Relaxed surfaces of Co8N (Fm-3m)

Miller indices refer to the conventional cell with roughly a = 7.2 Å. A slab's termination, or an adsorbate's site, needn't be the most stable one. Unless it was free, the lattice is the bulk crystal's, which may come from another functional.

A (311) slab (40 Co and 5 N atoms, net moment 71.3 μB), relaxed in r2SCAN:
45
Lattice="5.0705 0 0 -2.5353 8.4085 0 0 0 23.8001" pbc="T T F"
Co 1.306 3.32 7.231
Co 3.764 3.32 7.231
Co 0 7.684 7.173
Co 2.535 7.656 7.206
N 0 4.691 7.322
Co 2.535 1.483 8.009
Co 0 1.47 8.07
Co -1.303 5.797 8.108
Co 1.303 5.797 8.108
Co 0 3.875 9.229
Co 2.535 3.861 9.188
Co -1.339 7.965 9.226
Co 1.339 7.965 9.226
N 2.535 0.78 9.763
Co 0 6.095 10.248
Co 2.535 6.124 10.191
Co 1.204 1.987 10.27
Co 3.867 1.987 10.27
Co -1.206 4.154 11.341
Co 1.206 4.154 11.341
Co 0 0.01 11.376
Co 0 8.383 11.454
N 2.535 5.351 11.9
Co 0 2.319 12.346
Co 2.535 2.283 12.424
Co -1.206 6.548 12.459
Co 1.206 6.548 12.459
Co 1.332 0.306 13.53
Co 3.739 0.306 13.53
Co 0 4.607 13.552
Co 2.535 4.578 13.609
N 0 1.513 14.037
Co 1.339 2.736 14.574
Co 3.732 2.736 14.574
Co 0 6.827 14.572
Co 2.535 6.841 14.612
Co 2.535 0.823 15.73
Co -1.303 4.904 15.692
Co 1.303 4.904 15.692
Co 0 0.81 15.791
N 0 6.011 16.478
Co 0 3.018 16.627
Co 2.535 3.046 16.594
Co -1.306 7.382 16.569
Co 1.306 7.382 16.569

A (211) slab (56 Co and 7 N atoms, net moment 100.2 μB), relaxed in r2SCAN with the first 22 atoms held:
63
Lattice="5.0705 0 0 0 12.4202 0 0 0 24.2661" pbc="T T F"
Co 1.327 11.337 10.635
Co 3.743 11.337 10.635
Co 1.208 5.224 10.704
Co 3.862 5.224 10.704
Co 2.535 9.364 11.332
N 0 0 11.401
Co 0 3.105 11.401
Co 0 9.315 11.401
Co 2.535 3.056 11.47
Co 1.208 7.197 12.099
Co 3.862 7.197 12.099
Co 1.327 1.084 12.167
Co 3.743 1.084 12.167
Co 0 5.224 12.796
Co 2.535 5.175 12.865
N 2.535 8.28 12.865
Co 0 11.337 12.934
Co 2.535 11.385 12.865
Co 1.327 3.056 13.562
Co 3.743 3.056 13.562
Co 1.208 9.364 13.631
Co 3.862 9.364 13.631
Co 2.535 2.979 7.137
Co 0 3.006 7.16
Co 1.271 1.033 7.86
Co 3.8 1.033 7.86
Co 1.305 7.055 7.92
Co 3.766 7.055 7.92
Co 2.535 5.103 8.317
N 0 8.39 8.267
Co 0 5.085 8.427
Co 0 11.439 8.564
Co 2.535 11.413 8.589
Co 1.203 3.026 9.201
Co 3.868 3.026 9.201
Co 1.301 9.382 9.206
Co 3.77 9.382 9.206
Co 2.535 1.015 9.916
Co 0 1.062 9.866
Co 2.535 7.28 9.94
N 2.535 4.153 9.954
Co 0 7.286 9.985
Co 0 1.005 14.325
Co 2.535 1.011 14.281
N 0 4.127 14.314
Co 0 7.266 14.346
Co 2.535 7.236 14.416
Co 1.239 11.329 15.039
Co 3.831 11.329 15.039
Co 1.327 5.265 15.063
Co 3.743 5.265 15.063
Co 0 9.338 15.735
Co 2.535 9.285 15.678
Co 2.535 3.174 15.846
Co 0 3.153 15.919
N 2.535 12.3 16.015
Co 1.231 1.21 16.348
Co 3.839 1.21 16.348
Co 1.304 7.234 16.493
Co 3.766 7.234 16.493
Co 0 5.187 17.118
Co 2.535 5.222 17.09
N 0 8.246 17.15

A (331) slab (56 Co and 7 N atoms, net moment 97.6 μB), relaxed in r2SCAN:
63
Lattice="5.0705 0 0 2.5353 11.0509 0 0 0 24.7517" pbc="T T F"
Co 5.071 1.776 7.134
Co 2.535 1.825 7.216
Co 3.812 7.315 7.244
Co 6.329 7.315 7.244
N 2.535 11.019 7.359
Co 1.165 3.72 7.861
Co 3.906 3.72 7.861
Co 2.535 9.282 7.858
Co 5.071 9.253 7.95
Co 5.071 5.796 8.619
Co 1.31 0.265 8.673
Co 3.761 0.265 8.673
Co 2.535 5.928 8.701
N 2.535 4.135 9.044
Co 2.535 2.27 9.524
Co 5.071 2.306 9.459
Co 3.735 7.869 9.465
Co 6.406 7.869 9.465
Co 2.535 9.895 10.292
Co 5.071 9.961 10.327
Co 1.215 4.369 10.375
Co 3.855 4.369 10.375
N 5.071 8.139 10.767
Co 1.315 0.849 11.068
Co 3.755 0.849 11.068
Co 5.071 6.311 11.141
Co 2.535 6.387 11.15
Co 2.535 2.89 11.956
Co 5.071 2.98 11.95
Co 3.739 8.452 12.033
Co 6.402 8.452 12.033
N 5.071 1.163 12.376
Co 1.204 4.926 12.719
Co 3.866 4.926 12.719
Co 2.535 10.397 12.801
Co 5.071 10.488 12.796
Co 5.071 6.991 13.602
Co 2.535 7.066 13.61
Co 1.315 1.478 13.684
Co 3.755 1.478 13.684
N 2.535 5.239 13.985
Co 2.535 3.416 14.425
Co 3.75 9.008 14.377
Co 6.391 9.008 14.377
Co 5.071 3.482 14.46
Co 2.535 0.057 15.228
Co 5.071 0.021 15.292
Co 3.87 5.508 15.287
Co 6.271 5.508 15.287
N 5.071 9.243 15.707
Co 1.31 2.061 16.079
Co 3.761 2.061 16.079
Co 5.071 7.45 16.051
Co 2.535 7.581 16.133
Co 2.535 4.124 16.801
Co 5.071 4.096 16.894
Co 3.7 9.657 16.891
Co 6.441 9.657 16.891
N 5.071 2.358 17.393
Co 2.535 0.501 17.535
Co 3.794 6.062 17.508
Co 6.347 6.062 17.508
Co 5.071 0.551 17.617

A (210) slab (56 Co and 7 N atoms, net moment 99.6 μB), relaxed in r2SCAN with the first 22 atoms held:
63
Lattice="7.1708 0 0 -3.5854 8.0172 0 0 0 25.1688" pbc="T T F"
Co -1.793 4.009 11.019
Co 1.793 4.009 11.019
Co 3.585 7.942 10.981
Co 3.585 0.075 11.056
Co 3.585 5.65 11.745
N 0 1.603 11.82
Co 1.877 1.603 11.82
Co 5.294 1.603 11.82
Co 0 5.574 11.896
Co 3.585 3.132 12.584
Co -1.793 7.215 12.622
Co 1.793 7.215 12.622
Co 0 3.282 12.66
Co 3.585 0.839 13.348
Co -1.709 4.81 13.424
Co 1.709 4.81 13.424
N 3.585 4.81 13.424
Co 0 0.764 13.499
Co 1.793 2.405 14.225
Co 5.378 2.405 14.225
Co 0 6.338 14.188
Co 3.585 6.489 14.263
N 0 0.126 6.942
Co -1.754 7.997 7.162
Co 1.754 7.997 7.162
Co 0 4.051 7.251
Co 3.585 1.466 7.893
Co 0 1.714 7.885
Co -1.696 5.646 7.928
Co 1.696 5.646 7.928
N 3.585 3.27 8.418
Co 0 7.2 8.536
Co 1.739 3.246 8.645
Co 5.432 3.246 8.645
Co 3.585 7.196 8.616
Co 1.793 0.84 9.406
Co 5.377 0.84 9.406
Co 0 4.726 9.449
Co 3.585 4.876 9.391
Co 0 2.439 10.146
Co 3.585 2.423 10.229
Co -1.884 6.424 10.219
N 0 6.432 10.249
Co 1.884 6.424 10.219
Co 0 3.979 15.008
Co -1.883 7.999 15.005
N 0 8 14.998
Co 1.883 7.999 15.005
Co 3.585 3.975 15.102
Co 0 1.53 15.841
Co 3.585 1.69 15.819
Co -1.818 5.626 15.896
Co 1.818 5.626 15.896
Co 1.846 3.176 16.623
Co 5.325 3.176 16.623
Co 3.585 7.172 16.573
Co 0 7.247 16.744
N 0 3.123 16.847
Co 1.796 0.721 17.284
Co 5.374 0.721 17.284
Co 3.585 4.745 17.262
Co 0 4.985 17.253
Co 3.585 2.371 18.003

A (211) slab (56 Co and 7 N atoms, net moment 99.9 μB), relaxed in r2SCAN:
63
Lattice="5.0705 0 0 0 12.4202 0 0 0 24.3348" pbc="T T F"
Co 1.308 3.042 7.172
Co 3.762 3.042 7.172
N 0 4.346 7.54
Co 0 1.073 7.84
Co 2.535 1.16 7.763
Co 0 7.269 7.922
Co 2.535 7.271 7.952
Co 1.305 5.264 8.532
Co 3.765 5.264 8.532
Co 1.159 11.289 8.567
Co 3.911 11.289 8.567
Co 0 9.298 9.125
Co 2.535 3.161 9.208
Co 2.535 9.307 9.2
N 2.535 12.384 9.164
Co 0 3.15 9.263
Co 1.2 1.088 9.973
Co 3.87 1.088 9.973
Co 1.349 7.201 9.996
Co 3.721 7.201 9.996
Co 2.535 5.212 10.637
Co 0 5.173 10.678
N 0 8.297 10.732
Co 0 11.397 10.698
Co 2.535 11.374 10.778
Co 1.207 3.061 11.402
Co 3.863 3.061 11.402
Co 1.324 9.377 11.455
Co 3.746 9.377 11.455
Co 2.535 1.035 12.138
Co 0 1.082 12.086
N 2.535 4.14 12.167
Co 0 7.199 12.249
Co 2.535 7.245 12.197
Co 1.207 5.219 12.933
Co 3.863 5.219 12.933
Co 1.324 11.324 12.879
Co 3.746 11.324 12.879
Co 0 9.303 13.637
Co 2.535 9.327 13.556
N 0 12.403 13.603
Co 0 3.107 13.657
Co 2.535 3.068 13.698
Co 1.349 1.079 14.338
Co 3.721 1.079 14.338
Co 1.2 7.192 14.362
Co 3.87 7.192 14.362
Co 0 5.13 15.072
Co 2.535 5.119 15.127
Co 2.535 11.394 15.135
N 2.535 8.316 15.17
Co 0 11.402 15.21
Co 1.305 3.016 15.803
Co 3.765 3.016 15.803
Co 1.159 9.411 15.768
Co 3.911 9.411 15.768
Co 0 1.012 16.413
Co 2.535 1.009 16.383
Co 0 7.207 16.495
Co 2.535 7.12 16.572
N 0 3.934 16.795
Co 1.308 5.239 17.162
Co 3.762 5.239 17.162

A (210) slab (56 Co and 7 N atoms, net moment 98.5 μB), relaxed in r2SCAN with the first 27 atoms held:
63
Lattice="7.1708 0 0 -3.5854 8.0172 0 0 0 25.9329" pbc="T T F"
Co 1.793 2.405 10.943
Co 5.378 2.405 10.943
Co 3.585 6.338 10.906
Co 0 6.489 10.981
N 0 0 11.745
Co 1.877 0 11.745
Co 5.294 0 11.745
Co 3.585 4.046 11.67
Co 0 3.971 11.82
Co 3.585 1.528 12.509
Co -1.793 5.612 12.547
Co 1.793 5.612 12.547
Co 0 1.679 12.584
Co 1.709 3.207 13.348
N 3.585 3.207 13.348
Co 5.462 3.207 13.348
Co 0 7.253 13.273
Co 3.585 7.178 13.424
Co 0 4.735 14.113
Co 1.793 0.802 14.15
Co 5.378 0.802 14.15
Co 3.585 4.886 14.188
Co 0 2.443 14.877
Co 3.585 2.368 15.027
Co -1.877 6.414 14.952
N 0 6.414 14.952
Co 1.877 6.414 14.952
Co 0 2.391 7.186
Co 0 0.06 7.948
Co -1.79 4.067 7.889
Co 1.79 4.067 7.889
N 3.585 1.626 8.453
Co 0 5.68 8.513
Co 1.767 1.614 8.56
Co 5.404 1.614 8.56
Co 3.585 5.655 8.593
Co 0 3.117 9.341
Co 3.585 3.255 9.346
Co -1.802 7.218 9.309
Co 1.802 7.218 9.309
Co 3.585 0.779 10.141
Co 0 0.853 10.081
Co -1.884 4.823 10.156
N 0 4.822 10.185
Co 1.884 4.823 10.156
Co 3.585 0.099 15.742
Co 1.79 3.995 15.766
Co 5.38 3.995 15.766
Co 3.585 7.965 15.769
Co 1.842 1.594 16.52
Co 5.329 1.594 16.52
Co 3.585 5.634 16.549
Co 0 5.567 16.605
N 0 1.581 16.698
Co -1.716 7.194 17.242
Co 1.716 7.194 17.242
Co 3.585 3.069 17.304
Co 0 3.35 17.323
Co 3.585 0.714 17.941
Co -1.774 4.886 18.052
Co 1.774 4.886 18.052
N 3.585 4.664 18.224
Co 0 6.426 18.708

A (511) slab (64 Co and 8 N atoms, net moment 114.2 μB), relaxed in r2SCAN with the first 24 atoms held:
72
Lattice="5.0705 0 0 -2.5353 13.1736 0 0 0 25.0764" pbc="T T F"
Co 0 9.247 10.557
Co 2.535 11.733 11.085
Co 1.208 5.066 11.15
Co 3.862 5.066 11.15
Co 0 11.71 11.166
N 2.535 6.343 11.511
Co 0 0.976 11.856
Co 2.535 0.953 11.937
Co -1.208 7.62 11.872
Co 1.208 7.62 11.872
Co 0 3.438 12.465
Co 2.535 3.415 12.546
Co -1.208 9.945 12.53
Co 1.208 9.945 12.53
N 2.535 11.222 12.891
Co 0 5.855 13.236
Co 2.535 5.832 13.317
Co -1.208 12.499 13.252
Co 1.208 12.499 13.252
Co 0 8.317 13.845
Co 1.327 1.65 13.91
Co 3.743 1.65 13.91
Co 2.535 8.294 13.926
N 0 2.927 14.271
N 0 4.957 7.063
Co 1.3 3.575 7.205
Co 3.77 3.575 7.205
Co 1.31 6.113 7.819
Co 3.76 6.113 7.819
Co 2.535 12.708 7.892
Co 0 12.759 7.858
Co 2.535 1.919 8.315
Co 0 1.895 8.353
Co -1.315 8.472 8.518
Co 1.315 8.472 8.518
N 0 9.809 8.54
Co 0 4.4 9.115
Co 2.535 4.415 9.073
Co -1.292 11.039 9.115
Co 1.292 11.039 9.115
Co 2.535 6.839 9.706
Co 1.195 0.197 9.816
Co 3.875 0.197 9.816
Co 0 6.833 9.758
N 2.535 1.485 10.146
Co 1.203 2.746 10.486
Co 3.868 2.746 10.486
Co 2.535 9.289 10.464
Co 1.338 4.203 14.618
Co 3.732 4.203 14.618
Co 0 10.767 14.648
Co 2.535 10.748 14.713
Co 1.331 6.511 15.29
Co 3.739 6.511 15.29
Co 0 13.146 15.282
Co 2.535 13.152 15.324
N 0 7.784 15.615
Co 2.535 2.516 16.036
Co -1.332 9.089 15.975
Co 1.332 9.089 15.975
Co 0 2.514 16.115
Co 2.535 4.88 16.643
Co 0 4.895 16.662
Co -1.302 11.416 16.711
Co 1.302 11.416 16.711
Co 1.227 0.829 17.174
Co 3.843 0.829 17.174
Co 2.535 7.313 17.324
N 0 12.645 17.305
Co 0 7.302 17.444
Co 0 9.701 17.922
Co 2.535 9.715 17.896
